Relaxed structures from a DFT study of these cases:
- tetrakis(tert-butoxo)hafnium adsorbed on a full inhibitor layer of aniline (bound by aniline + OH* → C6H6N* + H2O; 4.2 per nm²) on amorphous HfO2 with 6.7 OH per nm²
- the reaction O-H* + Hf(OtBu)4 → O-Hf(OtBu)3* + tBuOH (Hf(OtBu)4 = tetrakis(tert-butoxo)hafnium) at a full inhibitor layer of aniline (bound by aniline + OH* → C6H6N* + H2O; 4.2 per nm²) on amorphous HfO2 with 6.7 OH per nm²
- the reaction [C6H5N]H* + Hf(OtBu)4 → [C6H5N]Hf(OtBu)3* + tBuOH (Hf(OtBu)4 = tetrakis(tert-butoxo)hafnium) at a full inhibitor layer of aniline (bound by aniline + OH* → C6H6N* + H2O; 4.2 per nm²) on amorphous HfO2 with 6.7 OH per nm²
- tetrakis(tert-butoxo)hafnium adsorbed on a full inhibitor layer of aniline (bound by aniline + OH* → C6H6N* + H2O; 4.2 per nm²), less one molecule per cell, on amorphous HfO2 with 6.7 OH per nm²
- the reaction O-H* + Hf(OtBu)4 → O-Hf(OtBu)3* + tBuOH (Hf(OtBu)4 = tetrakis(tert-butoxo)hafnium) at a full inhibitor layer of aniline (bound by aniline + OH* → C6H6N* + H2O; 4.2 per nm²), less one molecule per cell, on amorphous HfO2 with 6.7 OH per nm²
- the reaction [C6H6N]* + Hf(OtBu)4 → OtBu* + [C6H6N]Hf(OtBu)3 (Hf(OtBu)4 = tetrakis(tert-butoxo)hafnium) at a full inhibitor layer of aniline (bound by aniline + OH* → C6H6N* + H2O; 4.2 per nm²), less one molecule per cell, on amorphous HfO2 with 6.7 OH per nm²

They can include metastable forms and reference structures, such as a clean host or a free molecule. Learned potentials proposed many of the starting structures, and made any amorphous part.

A slab (C36H60Hf29N4O62), relaxed in r2SCAN+rVV10 with the first 49 atoms held:
191
Lattice="11.0452 0 0 -0.3012 10.8186 0 0 0 35" pbc="T T F"
H 3.936 6.808 6
O 4.147 7.473 6.655
H 0.503 1.544 7.021
H 2.618 3.776 7.005
O 1.034 0.885 7.479
O 1.971 3.436 7.627
H 6.892 8.544 7.691
O 1.544 9.102 7.869
O 9.528 8.735 8.066
Hf 3.057 7.979 8.209
H 4.377 10.627 8.22
O 2.018 6.307 8.3
O 4.565 9.685 8.311
O 6.901 8.257 8.61
Hf -0.088 9.996 8.559
O 10.165 4.413 8.75
Hf 2.333 1.742 8.914
O 4.261 1.958 8.916
Hf 1.026 4.792 8.981
H 6.879 6.044 8.958
O 9.872 0.572 9.287
O 6.962 5.309 9.578
O 7.571 2.533 9.751
Hf 8.725 8.243 9.782
O 1.72 0.124 9.932
Hf 5.617 9.168 10.042
O 1.548 3.061 10.13
Hf 8.717 4.309 10.109
O 3.958 7.954 10.117
Hf 5.618 2.347 10.356
O 9.403 6.454 10.389
O 10.53 9.066 10.431
O 5.564 0.263 10.567
Hf 8.797 1.012 10.78
O 7.66 9.826 10.836
O 0.983 5.385 10.872
O 5.046 4.194 10.951
O 6.887 7.56 10.973
O 9.74 2.813 11.216
Hf 6.206 5.764 11.69
O 1.466 8.172 11.661
Hf 0.733 10.249 11.7
Hf -0.152 6.857 11.828
Hf 0.517 3.438 11.92
O 7.726 4.499 11.956
O 4.279 2.079 12.061
O 6.846 1.814 12.203
Hf 3.387 7.977 12.179
O 5.192 9.052 12.168
O 9.976 0.183 12.249
O 1.013 1.504 12.378
O 4.142 6.127 12.369
Hf 5.178 0.313 12.649
O 10.296 5.038 12.608
O 2.784 10.175 12.563
Hf 4.031 3.946 12.765
O 9.389 8.103 12.772
Hf 7.362 8.694 12.768
O 2.061 4.101 13.209
O 6.722 6.895 13.468
O 6.661 10.462 13.539
Hf 7.431 3.176 13.594
O 5.785 4.379 13.553
O 0.422 9.896 13.736
O 0.377 6.896 13.924
Hf 10.716 1.042 13.984
O -0.078 3.121 14.216
O 8.799 1.73 14.282
O 2.991 8.121 14.281
O 4.38 0.254 14.518
Hf 10.313 5.151 14.581
O 3.846 3.047 14.732
Hf 10.084 8.592 14.737
Hf 2.25 10.122 14.734
O 8.341 4.677 14.79
O 7.938 8.752 14.835
O 6.421 1.984 14.978
O 1.54 1.176 15.099
Hf 1.852 3.201 15.093
Hf 7.858 0.163 15.199
H 5.545 4.916 15.26
Hf 7.419 6.563 15.364
O 9.584 10.538 15.379
Hf 1.877 6.972 15.504
O 9.477 6.791 15.585
O 0.994 5.007 15.704
O 0.912 8.634 15.935
Hf 4.756 1.669 15.971
O 5.789 5.4 16.077
H 7.589 3.548 16.516
O 6.454 0.178 16.695
O 3.171 6.323 16.815
H 4.028 10.036 16.845
N 3.198 10.627 16.763
O 2.853 3.077 16.99
N 6.999 7.533 17.171
H 0.985 0.389 17.489
C 7.749 3.259 17.54
H 9.85 3.693 17.483
H 6.054 7.314 17.473
H 9.612 8.085 17.473
H 6.287 10.489 17.516
H 2.371 2.75 17.768
N 5.348 2.847 17.785
Hf 4.154 4.893 17.792
C 3.045 0.138 18.052
C 9.02 3.344 18.095
C 7.564 8.408 18.062
C 8.95 8.648 18.119
C 1.717 0.519 18.278
C 6.659 2.862 18.317
H 6.558 5.474 18.401
H 4.749 2.456 18.52
N 5.699 5.682 18.905
H 5.697 8.843 19.037
C 6.758 9.077 19.012
H 4.686 10.747 18.961
C 3.96 0.242 19.111
C 9.492 9.478 19.089
H 10.568 9.604 19.125
C 9.237 3.021 19.429
O 3.061 4.663 19.393
C 1.353 1.075 19.5
C 6.886 2.519 19.65
H 0.322 1.37 19.655
H 10.217 3.143 19.876
H 8.127 5.761 19.945
C 7.312 9.9 19.981
C 8.686 10.113 20.027
C 6.029 6.207 20.13
C 8.156 2.593 20.192
C 3.588 0.803 20.32
H 6.043 2.232 20.269
C 2.288 1.248 20.514
H 1.899 8.757 20.497
C 7.366 6.218 20.571
H 4.051 6.919 20.576
H 6.663 10.361 20.719
H 9.121 10.743 20.792
C 5.066 6.818 20.946
H 4.316 0.893 21.118
H 8.295 2.336 21.235
Hf 2.538 4.759 21.319
H 10.813 7.551 21.278
H 2.001 1.701 21.45
C 2.21 8.869 21.54
H 3.298 8.864 21.573
O 0.9 3.767 21.691
H 9.332 4.203 21.747
H 10.366 1.713 21.79
C 7.716 6.837 21.755
O 2.048 6.507 21.946
H 1.865 9.842 21.887
H 8.754 6.865 22.047
C 5.429 7.407 22.15
H 6.313 2.897 22.349
C 0.085 7.849 22.279
O 3.845 3.908 22.441
C 1.602 7.775 22.402
H 10.779 8.868 22.457
H 6.366 4.642 22.629
C 6.752 7.43 22.567
C 9.85 4.35 22.691
H 10.147 5.393 22.749
C 10.732 1.997 22.776
C 0.046 3.481 22.803
H 4.668 7.877 22.758
H 0.556 1.377 23.01
H 10.657 7.199 23.015
C 6.134 3.68 23.085
H 4.499 1.497 23.288
H 9.955 1.777 23.512
H 9.151 4.147 23.505
H 7.032 7.911 23.496
C 4.686 3.635 23.552
H 6.809 3.519 23.929
C 2.003 7.938 23.867
H 3.083 7.874 23.993
C 4.364 2.237 24.079
C 0.766 3.815 24.105
H 1.031 4.875 24.127
H 1.679 3.227 24.196
H 4.684 5.68 24.224
H 1.666 8.904 24.248
H 3.338 2.17 24.44
H 1.545 7.153 24.471
C 4.444 4.694 24.624
H 5.031 1.979 24.905
H 3.401 4.688 24.943
H 0.129 3.603 24.966
H 5.074 4.512 25.497

A slab (C24H34Hf28N4O59), relaxed in r2SCAN+rVV10 with the first 49 atoms held:
149
Lattice="11.0452 0 0 -0.3012 10.8186 0 0 0 30" pbc="T T F"
H 3.936 6.808 6
O 4.147 7.473 6.655
H 0.503 1.544 7.021
H 2.618 3.776 7.005
O 1.034 0.885 7.479
O 1.971 3.436 7.627
H 6.892 8.544 7.691
O 1.544 9.102 7.87
O 9.528 8.735 8.066
Hf 3.057 7.979 8.209
H 4.377 10.627 8.22
O 2.018 6.307 8.3
O 4.565 9.685 8.312
O 6.901 8.257 8.61
Hf -0.088 9.996 8.559
O 10.165 4.413 8.75
Hf 2.333 1.742 8.914
O 4.261 1.958 8.916
Hf 1.026 4.792 8.981
H 6.879 6.044 8.958
O 9.872 0.572 9.287
O 6.962 5.309 9.578
O 7.571 2.533 9.751
Hf 8.725 8.243 9.782
O 1.72 0.124 9.932
Hf 5.617 9.168 10.042
O 1.548 3.061 10.13
Hf 8.717 4.309 10.109
O 3.958 7.954 10.117
Hf 5.618 2.347 10.356
O 9.403 6.454 10.389
O 10.53 9.066 10.431
O 5.564 0.263 10.567
Hf 8.797 1.012 10.78
O 7.66 9.826 10.836
O 0.983 5.385 10.872
O 5.046 4.194 10.951
O 6.887 7.56 10.973
O 9.74 2.813 11.216
Hf 6.206 5.764 11.69
O 1.466 8.172 11.661
Hf 0.733 10.249 11.7
Hf -0.152 6.857 11.828
Hf 0.517 3.438 11.92
O 7.726 4.499 11.956
O 4.279 2.079 12.061
O 6.846 1.814 12.203
Hf 3.387 7.977 12.179
O 5.192 9.052 12.168
O 9.967 0.186 12.262
O 1 1.493 12.352
O 4.178 6.126 12.353
Hf 5.155 0.297 12.647
O 10.283 5.037 12.591
O 2.79 10.193 12.555
Hf 4.045 3.953 12.818
O 9.398 8.11 12.802
Hf 7.373 8.689 12.762
O 2.071 4.025 13.143
O 6.75 6.886 13.478
O 6.702 10.459 13.511
Hf 7.481 3.155 13.567
O 5.809 4.337 13.615
O 0.438 9.911 13.729
O 0.386 6.869 13.905
Hf 10.779 1.071 13.987
O -0.048 3.156 14.208
O 2.989 8.112 14.241
O 8.854 1.756 14.298
O 4.462 0.041 14.564
Hf 10.246 5.149 14.576
O 3.873 2.81 14.79
O 8.294 4.706 14.819
Hf 10.142 8.617 14.752
Hf 2.233 10.091 14.772
O 7.92 8.745 14.896
O 6.497 1.908 14.956
H 5.718 4.951 14.986
O 1.58 1.226 15.077
Hf 1.876 3.356 15.1
Hf 7.897 0.16 15.174
O 3.185 5.207 15.173
Hf 7.482 6.657 15.388
Hf 1.899 6.826 15.365
O 9.614 10.539 15.375
O 9.496 6.828 15.6
O 0.755 5.037 15.828
Hf 4.852 1.504 15.921
O 5.828 5.392 15.908
O 0.948 8.62 15.864
H 7.618 3.478 16.618
O 6.528 0.163 16.725
N 3.125 10.676 16.852
Hf 4.151 4.904 16.964
H 3.87 10.002 17.044
O 2.617 3.425 17.118
O 3.052 6.756 17.124
H 0.922 0.718 17.258
N 6.939 7.347 17.317
H 9.461 8.192 17.502
H 6.295 10.411 17.511
N 5.209 2.925 17.66
C 7.627 3.352 17.691
H 6.033 7.037 17.655
H 2.228 2.992 17.889
H 9.71 3.814 17.861
H 2.934 7.213 17.968
C 2.849 0.244 18.08
C 1.541 0.745 18.146
C 7.412 8.344 18.138
C 8.76 8.747 18.114
H 4.514 2.655 18.358
C 6.439 3.041 18.358
C 8.804 3.547 18.4
C 9.219 9.77 18.927
H 10.268 10.035 18.883
N 4.462 5.406 18.983
C 6.562 9.012 19.048
H 5.528 8.686 19.127
H 4.312 10.645 19.24
C 3.604 0.227 19.264
C 1.044 1.273 19.334
H 5.357 5.041 19.308
H 1.886 6.018 19.31
H 0.028 1.656 19.352
C 6.475 2.903 19.752
C 8.83 3.432 19.786
C 8.365 10.434 19.804
C 3.935 6.259 19.942
C 7.036 10.031 19.868
C 2.557 6.548 19.979
H 5.56 2.658 20.284
H 9.746 3.609 20.337
H 9.029 0.42 20.43
C 3.092 0.733 20.451
C 1.815 1.282 20.492
C 7.658 3.1 20.455
H 6.355 10.517 20.56
H 5.815 6.656 20.909
C 4.751 6.872 20.909
C 2.039 7.459 20.892
H 0.975 7.669 20.883
H 3.701 0.7 21.348
H 1.418 1.688 21.415
H 7.659 2.999 21.535
C 4.223 7.763 21.829
C 2.867 8.08 21.819
H 2.461 8.791 22.528
H 4.882 8.226 22.555

A slab (C40H70Hf29N4O63), relaxed in r2SCAN+rVV10 with the first 49 atoms held:
206
Lattice="11.0452 0 0 -0.3012 10.8186 0 0 0 35" pbc="T T F"
H 3.936 6.808 6
O 4.147 7.473 6.655
H 0.503 1.544 7.021
H 2.618 3.776 7.005
O 1.034 0.885 7.479
O 1.971 3.436 7.627
H 6.892 8.544 7.691
O 1.544 9.102 7.869
O 9.528 8.735 8.066
Hf 3.057 7.979 8.209
H 4.377 10.627 8.22
O 2.018 6.307 8.3
O 4.565 9.685 8.311
O 6.901 8.257 8.61
Hf -0.088 9.996 8.559
O 10.165 4.413 8.75
Hf 2.333 1.742 8.914
O 4.261 1.958 8.916
Hf 1.026 4.792 8.981
H 6.879 6.044 8.958
O 9.872 0.572 9.287
O 6.962 5.309 9.578
O 7.571 2.533 9.751
Hf 8.725 8.243 9.782
O 1.72 0.124 9.932
Hf 5.617 9.168 10.042
O 1.548 3.061 10.13
Hf 8.717 4.309 10.109
O 3.958 7.954 10.117
Hf 5.618 2.347 10.356
O 9.403 6.454 10.389
O 10.53 9.066 10.431
O 5.564 0.263 10.567
Hf 8.797 1.012 10.78
O 7.66 9.826 10.836
O 0.983 5.385 10.872
O 5.046 4.194 10.951
O 6.887 7.56 10.973
O 9.74 2.813 11.216
Hf 6.206 5.764 11.69
O 1.466 8.172 11.661
Hf 0.733 10.249 11.7
Hf -0.152 6.857 11.828
Hf 0.517 3.438 11.92
O 7.726 4.499 11.956
O 4.279 2.079 12.061
O 6.846 1.814 12.203
Hf 3.387 7.977 12.179
O 5.192 9.052 12.168
O 9.977 0.193 12.259
O 1.014 1.504 12.375
O 4.16 6.134 12.352
Hf 5.169 0.312 12.646
O 10.291 5.038 12.599
O 2.774 10.173 12.562
Hf 4.03 3.944 12.78
O 9.407 8.093 12.805
Hf 7.381 8.708 12.754
O 2.059 4.128 13.196
O 6.722 6.913 13.457
O 6.695 10.478 13.507
Hf 7.416 3.183 13.608
O 5.768 4.383 13.591
O 0.418 9.899 13.736
O 0.407 6.848 13.943
Hf 10.76 1.075 14.005
O -0.032 3.154 14.222
O 8.827 1.776 14.277
O 3.005 8.08 14.251
O 4.39 0.156 14.53
O 3.846 2.803 14.605
Hf 10.254 5.142 14.587
O 8.268 4.759 14.747
Hf 2.223 10.084 14.726
Hf 10.134 8.595 14.768
O 7.925 8.747 14.852
O 6.455 1.958 15.03
O 1.565 1.206 15.109
Hf 1.918 3.351 15.108
Hf 7.859 0.202 15.17
H 5.477 5.117 15.169
Hf 7.431 6.66 15.332
Hf 1.96 6.821 15.424
O 9.584 10.534 15.377
O 3.193 5.103 15.566
O 9.466 6.818 15.622
Hf 4.707 1.592 15.921
O 0.769 5.007 15.868
O 0.962 8.574 15.886
O 5.728 5.578 16.008
O 5.984 10.771 16.5
H 3.902 9.884 16.817
N 3.138 10.562 16.804
O 3.048 2.906 16.998
O 3.274 7.013 17.138
N 6.859 7.548 17.219
H 9.847 4.657 17.318
H 5.849 7.652 17.284
H 6.088 10.176 17.253
H 1.213 1.01 17.398
H 10.73 2.332 17.417
Hf 4.114 4.956 17.371
H 7.431 5.052 17.439
C 9.179 3.821 17.504
C 9.686 2.537 17.606
C 7.811 4.051 17.602
N 5.513 3.11 17.673
H 2.619 2.565 17.795
C 6.918 3.003 17.842
H 9.421 7.366 17.811
H 2.939 7.512 17.89
C 8.835 1.507 18
H 0.567 5.791 18.045
C 2.399 10.415 17.976
C 1.566 0.388 18.211
H 9.222 0.511 18.187
C 7.487 1.768 18.183
C 7.504 8.29 18.159
H 5.07 2.583 18.432
C 8.882 8.096 18.404
H 6.838 0.972 18.51
H 0.877 3.349 18.596
H 3.668 8.914 18.832
O 2.912 4.95 18.924
H 5.763 9.346 18.893
C 6.842 9.23 18.983
C 2.765 9.498 18.97
H 6.543 5.131 19.072
C 0.766 6.018 19.094
H 1.191 7.023 19.165
C 0.901 0.334 19.424
N 5.631 5.461 19.387
C 9.53 8.777 19.414
H 0.041 0.972 19.587
C 1.131 3.59 19.626
H 10.861 6.025 19.633
H 10.58 8.581 19.574
C 1.722 4.986 19.683
H 3.868 1.055 19.863
H 1.872 2.876 19.992
C 7.508 9.913 19.986
H 5.606 1.218 20.229
H 0.223 3.487 20.222
C 5.866 6.576 20.214
H 3.842 7.238 20.17
C 2.064 9.416 20.165
C 8.859 9.697 20.216
C 1.004 10.267 20.418
H 7.96 6.169 20.496
C 4.645 0.858 20.604
H 6.956 10.604 20.612
H 9.064 2.263 20.654
C 4.797 7.367 20.66
H 4.415 10.6 20.75
C 7.115 6.74 20.857
H 2.362 8.695 20.918
H 9.623 4.735 21.024
H 9.369 10.231 21.007
C 2.023 5.335 21.14
H 2.487 6.315 21.233
H 0.475 10.216 21.361
Hf 5.547 4.527 21.514
O 4.428 2.978 21.557
H 2.675 4.579 21.582
H 2.189 1.612 21.724
C 9.038 2.167 21.742
H 1.099 5.358 21.718
C 4.965 8.257 21.713
O 7.276 3.778 21.77
C 4.347 1.6 21.892
C 7.266 7.625 21.913
H 8.391 1.325 21.994
H 10.046 1.941 22.1
C 9.499 4.592 22.099
H 4.12 8.841 22.057
C 2.955 1.331 22.446
C 8.525 3.456 22.373
H 8.236 7.732 22.382
C 6.186 8.377 22.358
H 10.472 4.354 22.531
H 9.14 5.522 22.542
H 6.393 1.388 22.552
H 2.831 0.271 22.675
C 5.388 1.249 22.948
O 5.042 5.361 23.174
H 6.305 9.061 23.19
H 5.273 0.209 23.257
H 2.808 1.906 23.362
H 2.946 6.88 23.628
H 5.27 1.884 23.828
C 8.329 3.307 23.877
H 2.691 4.357 23.927
H 7.617 2.512 24.102
H 7.953 4.242 24.295
H 4.344 7.695 24.349
H 9.278 3.067 24.361
C 4.429 5.533 24.44
C 3.661 6.853 24.453
H 4 3.429 24.672
C 3.466 4.379 24.695
H 6.261 6.325 25.258
H 3.112 6.962 25.391
H 6.036 4.587 25.53
C 5.528 5.552 25.498
H 2.987 4.483 25.671
H 5.113 5.758 26.487

A slab (C22H37Hf28N3O60), relaxed in r2SCAN+rVV10 with the first 49 atoms held:
150
Lattice="11.0452 0 0 -0.3012 10.8186 0 0 0 35" pbc="T T F"
H 3.936 6.808 6
O 4.147 7.473 6.655
H 0.503 1.544 7.021
H 2.618 3.776 7.005
O 1.034 0.885 7.479
O 1.971 3.436 7.627
H 6.892 8.544 7.691
O 1.544 9.102 7.869
O 9.528 8.735 8.066
Hf 3.057 7.979 8.209
H 4.377 10.627 8.22
O 2.018 6.307 8.3
O 4.565 9.685 8.311
O 6.901 8.257 8.61
Hf -0.088 9.996 8.559
O 10.165 4.413 8.75
Hf 2.333 1.742 8.914
O 4.261 1.958 8.916
Hf 1.026 4.792 8.981
H 6.879 6.044 8.958
O 9.872 0.572 9.287
O 6.962 5.309 9.578
O 7.571 2.533 9.751
Hf 8.725 8.243 9.782
O 1.72 0.124 9.932
Hf 5.617 9.168 10.042
O 1.548 3.061 10.13
Hf 8.717 4.309 10.109
O 3.958 7.954 10.117
Hf 5.618 2.347 10.356
O 9.403 6.454 10.389
O 10.53 9.066 10.431
O 5.564 0.263 10.567
Hf 8.797 1.012 10.78
O 7.66 9.826 10.836
O 0.983 5.385 10.872
O 5.046 4.194 10.951
O 6.887 7.56 10.973
O 9.74 2.813 11.216
Hf 6.206 5.764 11.69
O 1.466 8.172 11.661
Hf 0.733 10.249 11.7
Hf -0.152 6.857 11.828
Hf 0.517 3.438 11.92
O 7.726 4.499 11.956
O 4.279 2.079 12.061
O 6.846 1.814 12.203
Hf 3.387 7.977 12.179
O 5.192 9.052 12.168
O 9.971 0.188 12.262
O 1.005 1.496 12.356
O 4.178 6.127 12.356
Hf 5.156 0.296 12.645
O 10.279 5.035 12.588
O 2.788 10.193 12.557
Hf 4.043 3.95 12.819
O 9.397 8.111 12.801
Hf 7.373 8.69 12.76
O 2.068 4.043 13.152
O 6.748 6.887 13.478
O 6.704 10.461 13.506
Hf 7.475 3.159 13.568
O 5.803 4.337 13.62
O 0.438 9.912 13.729
O 0.381 6.868 13.902
Hf 10.782 1.074 13.99
O -0.045 3.156 14.208
O 2.989 8.105 14.24
O 8.855 1.759 14.293
O 4.467 0.024 14.565
Hf 10.239 5.147 14.571
O 3.861 2.79 14.768
O 8.285 4.71 14.824
Hf 10.142 8.617 14.752
Hf 2.232 10.084 14.77
O 7.919 8.746 14.894
O 6.5 1.908 14.958
H 5.671 4.987 15.025
O 1.579 1.223 15.091
Hf 1.88 3.363 15.106
Hf 7.9 0.161 15.168
O 3.19 5.194 15.22
Hf 7.478 6.66 15.387
Hf 1.896 6.815 15.359
O 9.614 10.539 15.377
O 9.492 6.827 15.594
O 0.746 5.039 15.821
Hf 4.85 1.503 15.902
O 5.803 5.428 15.935
O 0.948 8.618 15.859
O 6.539 0.148 16.723
H 7.536 3.668 16.661
N 3.134 10.664 16.854
Hf 4.144 4.922 17.041
H 3.897 10.006 17.031
O 2.596 3.452 17.144
O 2.987 6.769 17.148
H 0.947 0.723 17.258
N 6.969 7.351 17.327
H 9.53 8.072 17.536
H 6.331 10.412 17.516
N 5.177 2.884 17.657
C 7.572 3.407 17.708
H 6.058 7.064 17.669
H 2.255 2.918 17.874
H 9.639 3.931 17.899
H 2.885 7.252 17.97
C 2.86 0.205 18.085
C 1.555 0.718 18.154
C 7.486 8.311 18.163
C 8.853 8.643 18.16
C 6.413 2.963 18.349
H 4.484 2.602 18.352
C 8.758 3.553 18.414
O 4.439 5.397 18.9
C 9.357 9.612 19.011
H 10.419 9.822 18.987
H 5.61 8.744 19.121
C 6.663 9.007 19.077
H 4.315 10.579 19.248
C 3.601 0.147 19.278
C 1.045 1.205 19.353
H 0.032 1.593 19.369
C 6.495 2.619 19.702
C 8.822 3.25 19.77
H 3.775 7.837 19.781
H 2.312 6.813 19.86
C 7.179 9.975 19.931
C 8.531 10.296 19.899
H 5.61 2.244 20.207
C 4.17 5.748 20.245
H 9.741 3.393 20.326
H 2.493 4.382 20.346
C 3.296 7.002 20.3
C 7.683 2.767 20.403
C 3.075 0.612 20.476
C 1.798 1.161 20.522
H 6.037 6.818 20.478
H 9.234 0.238 20.555
H 6.515 10.487 20.62
H 4.036 3.682 20.866
C 3.421 4.582 20.889
H 6.125 5.1 20.876
C 5.502 5.991 20.947
H 3.134 7.316 21.333
H 3.675 0.553 21.378
H 1.393 1.537 21.454
H 7.715 2.51 21.457
H 3.171 4.803 21.929
H 5.345 6.233 22

A molecule (C18H33HfNO3), relaxed in r2SCAN+rVV10:
56
C18H33HfNO3
N 0.925 1.621 -1.479
C 1.2 2.767 -0.749
C 2.184 3.689 -1.139
C 2.459 4.806 -0.365
C 1.771 5.04 0.821
C 0.785 4.14 1.212
C 0.496 3.026 0.44
H 1.428 1.605 -2.358
H 2.738 3.513 -2.056
H 3.226 5.499 -0.691
H 1.992 5.912 1.423
H 0.225 4.312 2.124
H -0.305 2.357 0.744
Hf 0.029 -0.082 -0.707
C -3.225 -1.108 1.072
C -3.033 0.276 0.459
C -3.036 1.349 1.544
C -4.105 0.561 -0.587
O -1.774 0.305 -0.186
H -2.43 -1.311 1.793
H -4.186 -1.183 1.584
H -3.189 -1.871 0.291
H -3.99 1.367 2.074
H -2.241 1.152 2.267
H -2.867 2.332 1.1
H -3.936 1.539 -1.039
H -4.069 -0.195 -1.374
H -5.1 0.55 -0.138
C -1.386 -2.942 -3.113
C 0.044 -2.721 -2.631
C 0.413 -3.727 -1.546
C 1.027 -2.793 -3.794
O 0.124 -1.418 -2.076
H -1.5 -3.934 -3.555
H -2.081 -2.854 -2.276
H -1.65 -2.194 -3.861
H 0.382 -4.748 -1.93
H -0.285 -3.653 -0.709
H 1.419 -3.525 -1.172
H 1 -3.777 -4.264
H 0.775 -2.042 -4.544
H 2.041 -2.603 -3.44
C 3.009 0.23 1.812
C 1.776 -0.642 2.029
C 0.912 -0.083 3.155
C 2.169 -2.087 2.31
O 1.01 -0.623 0.836
H 3.636 0.245 2.706
H 3.6 -0.158 0.98
H 2.71 1.253 1.577
H 1.456 -0.085 4.101
H 0.01 -0.686 3.271
H 0.621 0.944 2.926
H 2.767 -2.158 3.22
H 2.754 -2.485 1.479
H 1.277 -2.704 2.43
